Relaxed point defects in Bi3AsTe2 (C2/c)

Each is one defect in a periodic cell, named by the atoms that it adds and removes. Nearby atoms may have rearranged, and its site needn't be the most stable one. Unless it was free, the lattice is the bulk crystal's, which may come from another functional.

One Te vacancy (As8Bi24Te15), relaxed in r2SCAN+rVV10:
47
Lattice="-6.6797 6.3896 6.5456 -6.6797 -6.3896 6.5456 30.1055 0 -12.1741" pbc="T T T"
Te 24.266 -1.08 -7.297
Te 24.004 3.236 -7.301
Bi 17.322 0.98 -5.995
Bi 21.474 3.144 -5.637
Bi 21.931 -5.037 -5.212
Bi 21.766 -1.98 -5.065
Te 14.43 1.138 -4.393
Te 18.454 -5.286 -4.134
Te 18.487 3.192 -4.145
As 18.396 -0.939 -3.964
Bi 11.537 0.98 -2.791
Bi 19.983 -2.945 -2.736
Bi 15.791 -5.462 -2.644
Bi 11.927 -3.293 -2.567
Bi 15.847 3.284 -2.605
Bi 19.867 0.998 -2.48
Bi 16.15 -0.701 -2.316
Te 9.142 -3.25 -1.184
As 9.111 1.059 -1.225
Te 13.037 3.14 -1.056
As 13.068 -5.331 -1.015
Te 13.041 -1.031 -0.874
As 17.416 1.165 -0.567
Bi 1.847 -0.906 0.1
Bi 10.252 3.097 0.327
Bi 6.332 -3.106 0.365
Bi 6.388 0.928 0.404
Bi 10.181 -0.931 0.461
As -0.623 -1.448 1.694
Te 3.692 -3.197 1.905
Te 3.725 1.103 1.894
As 7.75 -1.124 2.153
Te 7.75 3.13 2.153
Bi 0.413 4.409 2.825
Bi 0.248 1.353 2.972
Bi -3.093 -0.906 3.289
Bi 0.705 -3.246 3.397
Bi 5.319 -0.931 3.844
As -1.917 1.165 4.872
Te -1.825 -3.154 5.061
Te -2.086 5.31 5.057
Te 2.459 -1.031 5.179
Bi -0.651 -0.701 6.622
Bi -4.368 0.998 6.785
Bi -4.484 -2.945 7.041
Te -7.303 1.035 8.24
As -2.896 -0.939 8.269

One Bi vacancy (As8Bi23Te16), relaxed in r2SCAN+rVV10:
47
Lattice="-6.6797 6.3896 6.5456 -6.6797 -6.3896 6.5456 30.1055 0 -12.1741" pbc="T T T"
Te 24.062 -1.103 -7.351
Te 24.201 3.193 -7.319
Bi 17.367 0.941 -5.943
Bi 21.057 -0.9 -5.819
Bi 21.419 3.202 -5.789
Te 14.413 1.063 -4.371
Te 18.655 -5.305 -4.189
As 18.611 -1.054 -4.226
Te 18.712 3.16 -4.185
Bi 11.488 0.953 -2.88
Bi 15.746 -5.526 -2.588
Bi 15.953 3.152 -2.556
Bi 16.125 -0.953 -2.52
Bi 19.809 0.907 -2.4
Te 8.9 -3.16 -1.214
As 9.001 1.054 -1.173
As 13.183 -5.322 -1.03
Te 13.199 -1.063 -1.028
Te 13.241 3.242 -0.968
As 17.254 1.022 -0.905
Bi 1.869 -0.936 0.085
Bi 6.194 -3.202 0.39
Bi 6.555 0.9 0.419
Bi 10.246 -0.941 0.544
Bi 10.466 3.195 0.573
Bi 14.86 0.907 0.91
As -0.605 -1.123 1.699
Te 3.411 -3.193 1.92
Te 3.55 1.103 1.952
Te 7.691 3.148 2.114
As 3.678 5.368 2.051
As 7.749 -1.067 2.176
Bi -3.177 -0.937 3.374
Bi 0.684 0.937 3.401
Bi 1.123 5.483 3.546
Bi 0.614 -3.242 3.645
Bi 5.186 -0.863 3.734
Bi 4.98 3.238 3.702
As -1.888 1.123 5.075
Te -1.852 5.28 5.073
Te -2.018 -3.148 5.169
Te 2.278 -1.085 5.335
Bi -4.362 0.936 6.69
Bi -0.607 -0.907 6.781
Te -7.155 -3.242 8.151
Te -7.321 1.109 8.248
Bi -9.787 -3.148 9.676
